Relaxed structures from a DFT study of these cases:
- tetrakis(dimethylamido)hafnium adsorbed on a full inhibitor layer of iodoethane (bound by EtI → C2H5* + I*; 2.7 per nm²) on bare Cu(111)
- the reaction Hf(NMe2)4 → C8H23HfN4* + H* (by C-H scission; Hf(NMe2)4 = tetrakis(dimethylamido)hafnium) at a full inhibitor layer of iodoethane (bound by EtI → C2H5* + I*; 2.7 per nm²) on bare Cu(111)
- the reaction [I]* + Hf(NMe2)4 → NMe2* + [I]Hf(NMe2)3 (Hf(NMe2)4 = tetrakis(dimethylamido)hafnium) at a full inhibitor layer of iodoethane (bound by EtI → C2H5* + I*; 2.7 per nm²) on bare Cu(111)
- the reaction Hf(NMe2)4 → Hf(NMe2)3* + NMe2* (Hf(NMe2)4 = tetrakis(dimethylamido)hafnium) at a full inhibitor layer of iodoethane (bound by EtI → C2H5* + I*; 2.7 per nm²) on bare Cu(111)
- tetrakis(dimethylamido)hafnium adsorbed on a full inhibitor layer of iodoethane (bound by EtI → C2H5* + I*; 2.7 per nm²), less one molecule per cell, on bare Cu(111)
- the reaction Hf(NMe2)4 → C8H23HfN4* + H* (by C-H scission; Hf(NMe2)4 = tetrakis(dimethylamido)hafnium) at a full inhibitor layer of iodoethane (bound by EtI → C2H5* + I*; 2.7 per nm²), less one molecule per cell, on bare Cu(111)
- the reaction Hf(NMe2)4 → Hf(NMe2)3* + NMe2* (Hf(NMe2)4 = tetrakis(dimethylamido)hafnium) at a full inhibitor layer of iodoethane (bound by EtI → C2H5* + I*; 2.7 per nm²), less one molecule per cell, on bare Cu(111)
- the reaction [I]* + Hf(NMe2)4 → NMe2* + [I]Hf(NMe2)3 (Hf(NMe2)4 = tetrakis(dimethylamido)hafnium) at a full inhibitor layer of iodoethane (bound by EtI → C2H5* + I*; 2.7 per nm²), less one molecule per cell, on bare Cu(111)

They can include metastable forms and reference structures, such as a clean host or a free molecule. Learned potentials proposed many of the starting structures, and made any amorphous part.

A slab (C6Cu108H15I3), relaxed in r2SCAN+rVV10 with the first 54 atoms held:
132
Lattice="13.0813 0 0 -6.5407 11.3288 0 0 0 22.5" pbc="T T F"
Cu 2.907 0 6
Cu 7.267 0 6
Cu 11.628 0 6
Cu 0.727 1.259 6
Cu 5.087 1.259 6
Cu 9.448 1.259 6
Cu -1.454 2.518 6
Cu 2.907 2.518 6
Cu 7.267 2.518 6
Cu 0.727 3.776 6
Cu 5.087 3.776 6
Cu 9.448 3.776 6
Cu -1.454 5.035 6
Cu 2.907 5.035 6
Cu 7.267 5.035 6
Cu -3.634 6.294 6
Cu 0.727 6.294 6
Cu 5.087 6.294 6
Cu -1.454 7.553 6
Cu 2.907 7.553 6
Cu 7.267 7.553 6
Cu -3.634 8.811 6
Cu 0.727 8.811 6
Cu 5.087 8.811 6
Cu -5.814 10.07 6
Cu -1.453 10.07 6
Cu 2.907 10.07 6
Cu 1.454 0 8.056
Cu 5.814 0 8.056
Cu 10.174 0 8.056
Cu -0.727 1.259 8.056
Cu 3.634 1.259 8.056
Cu 7.994 1.259 8.056
Cu 1.454 2.518 8.056
Cu 5.814 2.518 8.056
Cu 10.174 2.518 8.056
Cu -0.727 3.776 8.056
Cu 3.634 3.776 8.056
Cu 7.994 3.776 8.056
Cu -2.907 5.035 8.056
Cu 1.454 5.035 8.056
Cu 5.814 5.035 8.056
Cu -0.727 6.294 8.056
Cu 3.634 6.294 8.056
Cu 7.994 6.294 8.056
Cu -2.907 7.553 8.056
Cu 1.454 7.553 8.056
Cu 5.814 7.553 8.056
Cu -5.087 8.811 8.056
Cu -0.727 8.811 8.056
Cu 3.634 8.811 8.056
Cu -2.907 10.07 8.056
Cu 1.454 10.07 8.056
Cu 5.814 10.07 8.056
Cu 6.534 1.248 10.08
Cu 10.902 1.241 10.085
Cu 2.198 1.26 10.136
Cu -0.009 2.503 10.063
Cu 4.355 2.494 10.111
Cu 8.73 2.484 10.112
Cu 2.166 3.763 10.084
Cu 6.505 3.764 10.115
Cu 10.888 3.767 10.081
Cu -0.004 5.044 10.105
Cu 4.35 5.03 10.107
Cu 8.71 5.023 10.077
Cu -2.184 6.283 10.079
Cu 2.177 6.27 10.126
Cu 6.537 6.285 10.085
Cu 0.004 7.547 10.092
Cu 4.342 7.541 10.107
Cu 8.712 7.555 10.129
Cu -2.191 8.818 10.129
Cu 2.188 8.817 10.129
Cu 6.546 8.798 10.111
Cu 0.002 10.048 10.106
Cu 4.367 10.044 10.109
Cu -4.367 10.066 10.081
Cu -2.188 11.317 10.108
Cu 2.173 11.319 10.109
Cu 6.516 11.296 10.14
Cu 7.295 0.005 12.104
Cu 5.085 1.249 12.13
Cu 0.692 1.285 12.085
Cu -1.457 2.54 12.097
Cu 7.283 2.52 12.107
Cu 0.673 3.753 12.09
Cu 9.448 3.775 12.125
Cu -1.488 5.018 12.128
Cu 7.281 4.993 12.111
Cu 5.082 6.244 12.108
Cu 9.449 6.267 12.106
Cu -1.494 7.525 12.097
Cu 0.722 8.802 12.143
Cu 5.105 8.795 12.131
Cu 11.599 0.01 12.218
Cu 9.478 1.276 12.178
Cu 2.898 2.535 12.215
Cu 5.079 3.734 12.178
Cu 2.876 4.977 12.156
Cu 0.674 6.236 12.163
Cu 2.909 7.531 12.151
Cu 7.29 7.497 12.155
Cu -3.67 8.846 12.204
Cu -1.445 10.034 12.154
Cu -5.803 10.069 12.17
Cu 2.951 10.078 12.163
Cu -3.654 11.318 12.153
C 10.158 0.006 13.917
C 3.577 3.773 13.917
C -4.324 10.011 13.917
H 9.48 0.849 14.158
H 4.647 3.828 14.193
H 3.209 4.79 14.151
H -5.389 10.132 14.191
H 3.013 10.449 14.19
H -3.882 10.992 14.173
I 5.947 0.056 14.375
I 5.743 7.406 14.379
I 1.376 7.475 14.388
H 11.948 0.984 14.725
H 1.82 2.698 14.678
H -2.644 8.811 14.679
H 3.336 1.801 14.838
H -4.206 7.991 14.756
H 5.467 10.546 14.79
C 11.349 0.083 14.884
C 2.89 2.797 14.883
C -3.712 8.958 14.857
H 10.988 0.104 15.919
H 2.997 3.155 15.914
H -3.825 9.28 15.899

A slab (C14Cu108H39HfI3N4), relaxed in r2SCAN+rVV10 with the first 54 atoms held:
169
Lattice="13.0813 0 0 -6.5407 11.3288 0 0 0 27.5" pbc="T T F"
Cu 2.907 0 6
Cu 7.267 0 6
Cu 11.628 0 6
Cu 0.727 1.259 6
Cu 5.087 1.259 6
Cu 9.448 1.259 6
Cu -1.454 2.518 6
Cu 2.907 2.518 6
Cu 7.267 2.518 6
Cu 0.727 3.776 6
Cu 5.087 3.776 6
Cu 9.448 3.776 6
Cu -1.454 5.035 6
Cu 2.907 5.035 6
Cu 7.267 5.035 6
Cu -3.634 6.294 6
Cu 0.727 6.294 6
Cu 5.087 6.294 6
Cu -1.454 7.553 6
Cu 2.907 7.553 6
Cu 7.267 7.553 6
Cu -3.634 8.811 6
Cu 0.727 8.811 6
Cu 5.087 8.811 6
Cu -5.814 10.07 6
Cu -1.453 10.07 6
Cu 2.907 10.07 6
Cu 1.454 0 8.055
Cu 5.814 0 8.055
Cu 10.174 0 8.055
Cu -0.727 1.259 8.055
Cu 3.634 1.259 8.055
Cu 7.994 1.259 8.055
Cu 1.454 2.518 8.055
Cu 5.814 2.518 8.055
Cu 10.174 2.518 8.055
Cu -0.727 3.776 8.055
Cu 3.634 3.776 8.055
Cu 7.994 3.776 8.055
Cu -2.907 5.035 8.055
Cu 1.454 5.035 8.055
Cu 5.814 5.035 8.055
Cu -0.727 6.294 8.055
Cu 3.634 6.294 8.055
Cu 7.994 6.294 8.055
Cu -2.907 7.553 8.055
Cu 1.454 7.553 8.055
Cu 5.814 7.553 8.055
Cu -5.087 8.811 8.055
Cu -0.727 8.811 8.055
Cu 3.634 8.811 8.055
Cu -2.907 10.07 8.055
Cu 1.454 10.07 8.055
Cu 5.814 10.07 8.055
Cu 8.719 0.006 10.124
Cu 6.533 1.243 10.084
Cu 10.899 1.245 10.078
Cu 2.199 1.259 10.134
Cu -0.027 2.508 10.077
Cu 4.358 2.494 10.117
Cu 8.725 2.486 10.1
Cu -2.181 3.786 10.089
Cu 2.165 3.761 10.088
Cu 6.502 3.764 10.114
Cu -0.022 5.043 10.135
Cu 4.354 5.031 10.113
Cu 8.717 5.004 10.087
Cu -2.181 6.266 10.092
Cu 2.174 6.262 10.124
Cu 6.534 6.289 10.086
Cu 0.004 7.542 10.09
Cu 4.342 7.542 10.1
Cu 8.71 7.56 10.118
Cu -2.197 8.811 10.116
Cu 2.187 8.816 10.121
Cu 6.548 8.8 10.103
Cu 0.004 10.045 10.1
Cu 4.364 10.049 10.091
Cu -4.367 10.07 10.078
Cu -2.187 11.314 10.107
Cu 6.517 11.3 10.136
Cu 7.294 0.005 12.109
Cu 5.087 1.233 12.141
Cu 0.699 1.281 12.083
Cu -1.463 2.535 12.12
Cu 7.252 2.517 12.094
Cu 0.681 3.75 12.092
Cu 7.269 4.999 12.099
Cu 5.091 6.257 12.119
Cu 9.427 6.278 12.082
Cu -1.489 7.538 12.068
Cu 2.921 7.532 12.135
Cu 0.729 8.796 12.142
Cu 5.107 8.807 12.101
Cu -1.45 10.024 12.132
Cu 2.952 10.085 12.144
Cu 9.47 1.267 12.237
Cu 2.908 2.523 12.215
Cu 5.066 3.739 12.204
Cu 9.426 3.776 12.151
Cu 2.883 4.975 12.16
Cu 0.702 6.252 12.161
Cu 7.277 7.503 12.155
Cu -3.672 8.839 12.201
Cu -5.795 10.069 12.157
Cu -3.652 11.314 12.154
Cu 5.069 11.32 12.194
Cu -1.497 5.042 12.32
H 10.178 2.602 13.089
C 3.698 3.808 13.943
C -4.291 9.949 13.938
C 3.68 11.174 13.948
H 9.407 0.539 14.214
H 0.271 3.404 14.233
H 4.749 4.031 14.215
H 3.178 4.753 14.187
H -5.353 10.093 14.202
H 3.285 10.182 14.228
H -3.82 10.915 14.197
C -1.713 5.263 14.446
I 1.472 7.515 14.42
I 5.613 7.63 14.39
I -0.576 11.155 14.388
H 7.57 2.788 14.46
H -2.763 5.558 14.524
H -1.026 6.111 14.512
H 2.205 2.335 14.632
H 11.766 1.19 14.708
H 7.438 5.227 14.714
H -2.653 8.716 14.731
H 5.724 10.824 14.677
H -4.232 7.92 14.753
C 11.418 0.163 14.852
H 3.876 1.864 14.909
C 3.196 2.716 14.897
C -3.724 8.878 14.886
C -0.014 3.792 15.244
N -1.395 4.174 15.231
C 7.815 2.719 15.539
H 0.662 4.63 15.455
H 8.468 1.845 15.655
C 7.62 5.082 15.794
H 11.136 0.051 15.906
H 3.13 3.106 15.922
H -3.862 9.184 15.931
H 0.168 2.986 15.958
N 8.45 3.925 16.011
H 6.877 2.508 16.072
H 8.091 5.989 16.18
H 6.636 4.978 16.274
H -2.599 6.709 16.552
Hf 10.305 3.752 16.772
C -2.45 6.641 17.634
H 8.7 1.103 17.788
N 10.579 2.038 17.804
H 3.528 11.309 17.785
H 12.433 1.001 17.89
H -1.487 7.121 17.86
H -0.543 2.755 18.119
N -2.478 5.262 18.083
H -3.24 7.238 18.112
C 9.708 0.943 18.173
C 11.922 1.87 18.328
H 9.638 0.846 19.266
H 11.915 1.741 19.42
C -2.251 5.165 19.51
H -2.267 4.123 19.833
H -1.281 5.598 19.793
H -3.024 5.703 20.076

A slab (C14Cu108H39HfI3N4), relaxed in r2SCAN+rVV10 with the first 54 atoms held:
169
Lattice="13.0813 0 0 -6.5407 11.3288 0 0 0 27.5" pbc="T T F"
Cu 2.907 0 6
Cu 7.267 0 6
Cu 11.628 0 6
Cu 0.727 1.259 6
Cu 5.087 1.259 6
Cu 9.448 1.259 6
Cu -1.454 2.518 6
Cu 2.907 2.518 6
Cu 7.267 2.518 6
Cu 0.727 3.776 6
Cu 5.087 3.776 6
Cu 9.448 3.776 6
Cu -1.454 5.035 6
Cu 2.907 5.035 6
Cu 7.267 5.035 6
Cu -3.634 6.294 6
Cu 0.727 6.294 6
Cu 5.087 6.294 6
Cu -1.454 7.553 6
Cu 2.907 7.553 6
Cu 7.267 7.553 6
Cu -3.634 8.811 6
Cu 0.727 8.811 6
Cu 5.087 8.811 6
Cu -5.814 10.07 6
Cu -1.453 10.07 6
Cu 2.907 10.07 6
Cu 1.454 0 8.055
Cu 5.814 0 8.055
Cu 10.174 0 8.055
Cu -0.727 1.259 8.055
Cu 3.634 1.259 8.055
Cu 7.994 1.259 8.055
Cu 1.454 2.518 8.055
Cu 5.814 2.518 8.055
Cu 10.174 2.518 8.055
Cu -0.727 3.776 8.055
Cu 3.634 3.776 8.055
Cu 7.994 3.776 8.055
Cu -2.907 5.035 8.055
Cu 1.454 5.035 8.055
Cu 5.814 5.035 8.055
Cu -0.727 6.294 8.055
Cu 3.634 6.294 8.055
Cu 7.994 6.294 8.055
Cu -2.907 7.553 8.055
Cu 1.454 7.553 8.055
Cu 5.814 7.553 8.055
Cu -5.087 8.811 8.055
Cu -0.727 8.811 8.055
Cu 3.634 8.811 8.055
Cu -2.907 10.07 8.055
Cu 1.454 10.07 8.055
Cu 5.814 10.07 8.055
Cu 8.718 0.003 10.136
Cu 6.535 1.249 10.092
Cu 10.905 1.23 10.096
Cu 2.175 1.253 10.094
Cu -0.029 2.508 10.085
Cu 4.362 2.504 10.109
Cu 8.696 2.508 10.088
Cu 2.174 3.776 10.091
Cu 10.893 3.765 10.065
Cu 0.002 5.043 10.105
Cu 4.353 5.029 10.092
Cu 8.716 5.015 10.114
Cu -2.181 6.284 10.075
Cu 2.182 6.265 10.138
Cu 6.541 6.283 10.077
Cu 0.008 7.544 10.099
Cu 4.347 7.56 10.122
Cu 8.714 7.552 10.106
Cu -2.201 8.804 10.105
Cu 2.179 8.809 10.117
Cu 6.544 8.807 10.127
Cu -4.367 10.063 10.08
Cu 0.012 10.057 10.112
Cu 4.353 10.064 10.078
Cu -2.185 11.323 10.106
Cu 6.524 11.295 10.137
Cu 6.511 3.771 10.156
Cu 5.063 1.225 12.144
Cu 0.69 1.271 12.089
Cu 9.449 1.287 12.133
Cu 2.86 2.483 12.12
Cu 0.683 3.751 12.096
Cu -1.463 5.029 12.102
Cu 7.292 5.015 12.15
Cu -3.603 6.278 12.108
Cu 5.087 6.306 12.079
Cu -1.48 7.54 12.103
Cu 2.909 7.526 12.144
Cu 7.279 7.527 12.115
Cu 5.091 8.834 12.142
Cu -1.448 10.041 12.095
Cu -3.644 11.324 12.126
Cu 7.242 2.524 12.154
Cu 11.621 2.505 12.157
Cu 5.022 3.77 12.184
Cu 9.462 3.773 12.158
Cu 2.919 4.96 12.227
Cu 0.699 6.24 12.173
Cu -3.629 8.821 12.195
Cu 0.713 8.803 12.161
Cu -5.73 10.074 12.212
Cu 2.935 10.092 12.151
Cu 0.74 11.305 12.151
Cu 5.087 11.266 12.219
H 10.176 2.501 13.091
C 4.4 10.145 13.939
C 3.77 4.251 14.02
C -4.632 9.761 13.998
H 4.818 3.958 14.211
H -4.098 8.818 14.208
H 4.861 9.173 14.198
H 3.333 9.984 14.174
I 6.589 1.21 14.438
H 3.721 5.285 14.382
I 1.418 7.504 14.445
H 7.431 9.539 14.351
I 6.716 6.403 14.5
H -3.053 11.221 14.478
H 2.909 2.312 14.55
H -1.525 6.172 14.654
H 12.526 0.087 14.791
H 10.928 0.818 14.817
H 1.813 3.671 14.792
C -4.026 10.875 14.849
H 1.857 0.418 14.888
C 2.859 3.36 14.861
C 4.922 11.201 14.928
H 9.177 3.967 15.017
H -2.139 4.117 15.072
C -2.383 6.565 15.2
H -2.485 7.644 15.286
C 10.018 4.355 15.605
N -3.23 5.794 15.777
H 3.152 3.393 15.92
H -3.858 10.533 15.878
H 4.781 10.855 15.96
H 5.771 3.889 16.471
H 10.016 3.872 16.585
H 6.276 8.555 16.607
H 7.196 10.052 16.771
H 7.455 3.701 16.966
H 4.501 5.869 17.248
Hf 8.217 6.393 17.246
C 6.469 4.047 17.306
C 6.915 9.125 17.287
N 6.512 5.437 17.717
N 8.09 8.359 17.677
H -1.991 6.809 18.016
H 6.169 3.388 18.133
C 5.209 5.938 18.089
H -3.811 10.052 18.13
H 6.314 9.402 18.165
H 5.271 6.983 18.397
H -1.571 5.169 18.524
C -4.159 9.118 18.591
N 9.451 5.65 18.675
C -2.231 6.024 18.737
H 4.787 5.365 18.925
H -3.284 8.542 18.893
H 9.733 3.728 19.515
H -4.713 9.389 19.5
H 8.085 4.385 19.636
C 9.143 4.644 19.671
H -1.965 6.402 19.734
H 9.374 5.005 20.683

A slab (C14Cu108H39HfI3N4), relaxed in r2SCAN+rVV10 with the first 54 atoms held:
169
Lattice="13.0813 0 0 -6.5407 11.3288 0 0 0 27.5" pbc="T T F"
Cu 2.907 0 6
Cu 7.267 0 6
Cu 11.628 0 6
Cu 0.727 1.259 6
Cu 5.087 1.259 6
Cu 9.448 1.259 6
Cu -1.454 2.518 6
Cu 2.907 2.518 6
Cu 7.267 2.518 6
Cu 0.727 3.776 6
Cu 5.087 3.776 6
Cu 9.448 3.776 6
Cu -1.454 5.035 6
Cu 2.907 5.035 6
Cu 7.267 5.035 6
Cu -3.634 6.294 6
Cu 0.727 6.294 6
Cu 5.087 6.294 6
Cu -1.454 7.553 6
Cu 2.907 7.553 6
Cu 7.267 7.553 6
Cu -3.634 8.811 6
Cu 0.727 8.811 6
Cu 5.087 8.811 6
Cu -5.814 10.07 6
Cu -1.453 10.07 6
Cu 2.907 10.07 6
Cu 1.454 0 8.055
Cu 5.814 0 8.055
Cu 10.174 0 8.055
Cu -0.727 1.259 8.055
Cu 3.634 1.259 8.055
Cu 7.994 1.259 8.055
Cu 1.454 2.518 8.055
Cu 5.814 2.518 8.055
Cu 10.174 2.518 8.055
Cu -0.727 3.776 8.055
Cu 3.634 3.776 8.055
Cu 7.994 3.776 8.055
Cu -2.907 5.035 8.055
Cu 1.454 5.035 8.055
Cu 5.814 5.035 8.055
Cu -0.727 6.294 8.055
Cu 3.634 6.294 8.055
Cu 7.994 6.294 8.055
Cu -2.907 7.553 8.055
Cu 1.454 7.553 8.055
Cu 5.814 7.553 8.055
Cu -5.087 8.811 8.055
Cu -0.727 8.811 8.055
Cu 3.634 8.811 8.055
Cu -2.907 10.07 8.055
Cu 1.454 10.07 8.055
Cu 5.814 10.07 8.055
Cu 6.536 1.248 10.085
Cu 2.195 1.257 10.129
Cu 10.899 1.257 10.089
Cu -0.027 2.501 10.072
Cu 4.358 2.495 10.104
Cu 8.748 2.512 10.112
Cu 2.166 3.762 10.075
Cu 6.514 3.767 10.118
Cu -0.028 5.039 10.121
Cu 4.352 5.029 10.091
Cu 8.721 5.015 10.086
Cu -2.18 6.254 10.108
Cu 6.544 6.278 10.079
Cu 0 7.545 10.095
Cu 4.342 7.537 10.091
Cu 8.728 7.535 10.147
Cu -2.205 8.824 10.094
Cu 2.185 8.801 10.076
Cu 6.545 8.79 10.103
Cu -4.37 10.063 10.076
Cu 0.002 10.059 10.09
Cu 4.364 10.056 10.123
Cu -2.193 11.324 10.092
Cu 2.176 11.318 10.121
Cu 6.519 11.303 10.121
Cu -2.165 3.787 10.171
Cu 2.153 6.264 10.154
Cu -1.54 7.57 12.027
Cu 7.283 0.019 12.136
Cu 5.086 1.248 12.123
Cu 0.718 1.283 12.081
Cu 7.304 2.52 12.094
Cu 0.694 3.725 12.055
Cu 2.883 4.975 12.145
Cu 7.296 4.993 12.11
Cu 5.081 6.248 12.082
Cu 2.898 7.5 12.128
Cu 7.291 7.494 12.14
Cu 0.724 8.803 12.095
Cu 5.099 8.789 12.12
Cu -1.46 10.044 12.1
Cu 2.921 10.054 12.125
Cu 7.262 10.065 12.127
Cu 11.612 0.034 12.217
Cu 9.458 1.261 12.157
Cu -1.457 2.521 12.179
Cu 2.913 2.53 12.204
Cu 5.075 3.73 12.162
Cu 9.481 3.792 12.223
Cu 9.455 6.238 12.168
Cu 0.667 6.267 12.182
Cu -3.692 8.854 12.208
Cu -3.66 11.318 12.151
Cu -1.477 4.984 12.593
C 3.723 3.862 13.908
N -0.298 5.98 13.916
H -1.067 7.987 13.873
C -4.433 10.004 13.903
C 10.876 0.627 14.033
H 3.275 4.851 14.123
H -5.521 10.066 14.094
H 9.794 0.545 14.21
H 4.781 4.028 14.181
H -4.066 11.013 14.17
H 11.127 1.661 14.297
I 5.918 7.179 14.379
I 2.237 8.789 14.354
I -0.854 11.24 14.375
H 6.758 2.62 14.533
H 0.991 4.409 14.453
H 2.131 2.519 14.629
C -0.934 7.13 14.565
H 7.259 4.302 14.666
H -4.137 7.982 14.729
H 4.907 9.974 14.771
H 3.762 1.944 14.938
H -0.107 2.502 14.925
C 3.143 2.84 14.892
C 0.603 5.338 14.872
C -3.856 9.019 14.928
H -1.925 6.901 14.96
H -2.768 9.076 14.954
C 5.067 11.026 14.999
H 6.143 11.209 14.979
Hf 10.117 4.152 15.117
H 1.453 5.995 15.107
C 7.251 3.343 15.199
H -0.308 7.532 15.37
N 8.591 2.92 15.541
H 8.145 0.871 15.776
H 0.093 5.098 15.81
H 3.096 3.266 15.902
H -4.219 9.27 15.933
C -0.303 2.574 15.999
H 4.723 11.189 16.03
H 6.619 3.458 16.095
C 8.587 1.706 16.333
N -1.547 3.265 16.265
H 7.545 5.554 16.31
H -0.325 1.561 16.413
N 9.653 5.685 16.391
H 0.547 3.094 16.462
H 9.602 1.429 16.61
C 8.335 5.978 16.922
H -1.428 6.015 17.009
H 8.161 7.061 16.969
H -2.48 7.433 17.121
H 7.993 1.837 17.249
C -2.443 6.341 17.237
C -1.801 3.251 17.702
H 10.316 3.7 17.942
H 8.227 5.585 17.945
H 11.274 2.219 18.08
H -1.019 3.795 18.249
H -2.637 6.117 18.296

A slab (C14Cu108H39HfI3N4), relaxed in r2SCAN+rVV10 with the first 54 atoms held:
169
Lattice="13.0813 0 0 -6.5407 11.3288 0 0 0 27.5" pbc="T T F"
Cu 2.907 0 6
Cu 7.267 0 6
Cu 11.628 0 6
Cu 0.727 1.259 6
Cu 5.087 1.259 6
Cu 9.448 1.259 6
Cu -1.454 2.518 6
Cu 2.907 2.518 6
Cu 7.267 2.518 6
Cu 0.727 3.776 6
Cu 5.087 3.776 6
Cu 9.448 3.776 6
Cu -1.454 5.035 6
Cu 2.907 5.035 6
Cu 7.267 5.035 6
Cu -3.634 6.294 6
Cu 0.727 6.294 6
Cu 5.087 6.294 6
Cu -1.454 7.553 6
Cu 2.907 7.553 6
Cu 7.267 7.553 6
Cu -3.634 8.811 6
Cu 0.727 8.811 6
Cu 5.087 8.811 6
Cu -5.814 10.07 6
Cu -1.453 10.07 6
Cu 2.907 10.07 6
Cu 1.454 0 8.055
Cu 5.814 0 8.055
Cu 10.174 0 8.055
Cu -0.727 1.259 8.055
Cu 3.634 1.259 8.055
Cu 7.994 1.259 8.055
Cu 1.454 2.518 8.055
Cu 5.814 2.518 8.055
Cu 10.174 2.518 8.055
Cu -0.727 3.776 8.055
Cu 3.634 3.776 8.055
Cu 7.994 3.776 8.055
Cu -2.907 5.035 8.055
Cu 1.454 5.035 8.055
Cu 5.814 5.035 8.055
Cu -0.727 6.294 8.055
Cu 3.634 6.294 8.055
Cu 7.994 6.294 8.055
Cu -2.907 7.553 8.055
Cu 1.454 7.553 8.055
Cu 5.814 7.553 8.055
Cu -5.087 8.811 8.055
Cu -0.727 8.811 8.055
Cu 3.634 8.811 8.055
Cu -2.907 10.07 8.055
Cu 1.454 10.07 8.055
Cu 5.814 10.07 8.055
Cu 2.185 1.241 10.104
Cu 10.885 1.247 10.077
Cu 6.532 1.273 10.12
Cu 0.009 2.522 10.083
Cu 4.34 2.489 10.108
Cu 2.172 3.771 10.076
Cu 6.545 3.765 10.108
Cu 10.893 3.766 10.059
Cu 0.017 5.025 10.133
Cu 4.335 5.037 10.091
Cu 8.692 5.013 10.107
Cu -2.185 6.276 10.072
Cu 2.167 6.293 10.109
Cu 6.546 6.253 10.137
Cu 0.002 7.546 10.093
Cu 4.348 7.55 10.107
Cu 8.701 7.533 10.084
Cu -2.178 8.809 10.098
Cu 2.178 8.825 10.136
Cu 6.557 8.806 10.125
Cu 4.35 10.05 10.1
Cu -4.367 10.06 10.081
Cu -0.007 10.06 10.105
Cu -2.21 11.311 10.127
Cu 2.157 11.316 10.11
Cu 6.521 11.301 10.095
Cu 8.702 2.472 10.151
Cu 5.034 3.776 12.037
Cu 7.245 0.008 12.105
Cu 0.67 1.258 12.055
Cu 5.016 1.263 12.14
Cu -1.435 2.53 12.073
Cu 9.521 3.756 12.069
Cu -1.453 5.015 12.107
Cu 2.873 5.027 12.14
Cu 5.066 6.273 12.11
Cu 9.453 6.265 12.101
Cu -1.491 7.518 12.101
Cu 7.276 7.513 12.15
Cu -3.647 8.755 12.076
Cu 0.708 8.812 12.145
Cu 5.116 8.806 12.114
Cu -1.493 10.015 12.143
Cu 5.084 11.327 12.121
Cu 9.483 1.225 12.204
Cu 2.849 2.519 12.155
Cu 7.241 2.524 12.244
Cu 0.762 3.757 12.217
Cu 0.677 6.285 12.161
Cu 2.922 7.56 12.154
Cu -5.787 10.077 12.215
Cu 2.939 10.103 12.2
Cu -3.714 11.281 12.216
Cu 7.288 5.011 12.297
C 2.127 3.626 13.948
N 7.212 3.735 13.86
C 9.735 0.053 13.984
H 5.103 3.943 14.108
C -4.713 10.797 14.051
H 2.87 2.835 14.174
H 9.303 3.583 14.246
H 2.65 4.557 14.224
H 2.29 0.422 14.348
H 9.004 0.829 14.261
H 2.67 10.451 14.258
H -5.77 10.928 14.321
I 1.416 7.503 14.429
I -0.704 11.306 14.384
H -4.568 8.713 14.597
H 11.481 1.157 14.697
C 6.017 3.769 14.698
H -2.211 7.209 14.723
H -3.036 9.546 14.703
H 5.163 10.731 14.667
H 0.469 2.46 14.764
C 8.339 3.582 14.775
H 0.174 4.197 14.772
H 9.36 6.304 14.795
I 5.767 7.569 14.786
C 10.978 0.199 14.859
C 0.945 3.433 14.909
C -4.105 9.672 14.877
H 5.883 2.824 15.243
H 8.265 2.638 15.339
H 6.079 4.587 15.43
C -2.833 6.587 15.389
H 8.357 4.399 15.51
H -2.281 5.657 15.591
H 10.714 0.137 15.923
H 1.284 3.492 15.951
H -4.215 9.853 15.96
N -3.208 7.292 16.597
Hf 7.894 7.542 16.744
H -1.485 8.503 16.704
H 6.856 10.349 16.698
C -2.067 7.803 17.322
H -1.388 6.992 17.621
N 7.448 5.883 17.782
C 6.982 10.248 17.78
H 7.895 3.822 17.87
H 5.603 4.842 17.856
H 9.298 4.911 17.871
H 5.471 6.603 17.95
N 7.465 8.925 18.141
H -5.413 11.039 18.114
C 8.278 4.786 18.232
H -2.395 8.328 18.221
H 6 10.441 18.234
C 6.08 5.747 18.257
H 8.301 4.735 19.33
H 6.047 5.687 19.354
C 7.501 8.744 19.578
H 7.84 7.738 19.828
H 6.508 8.896 20.024
H -4.896 9.463 20.051
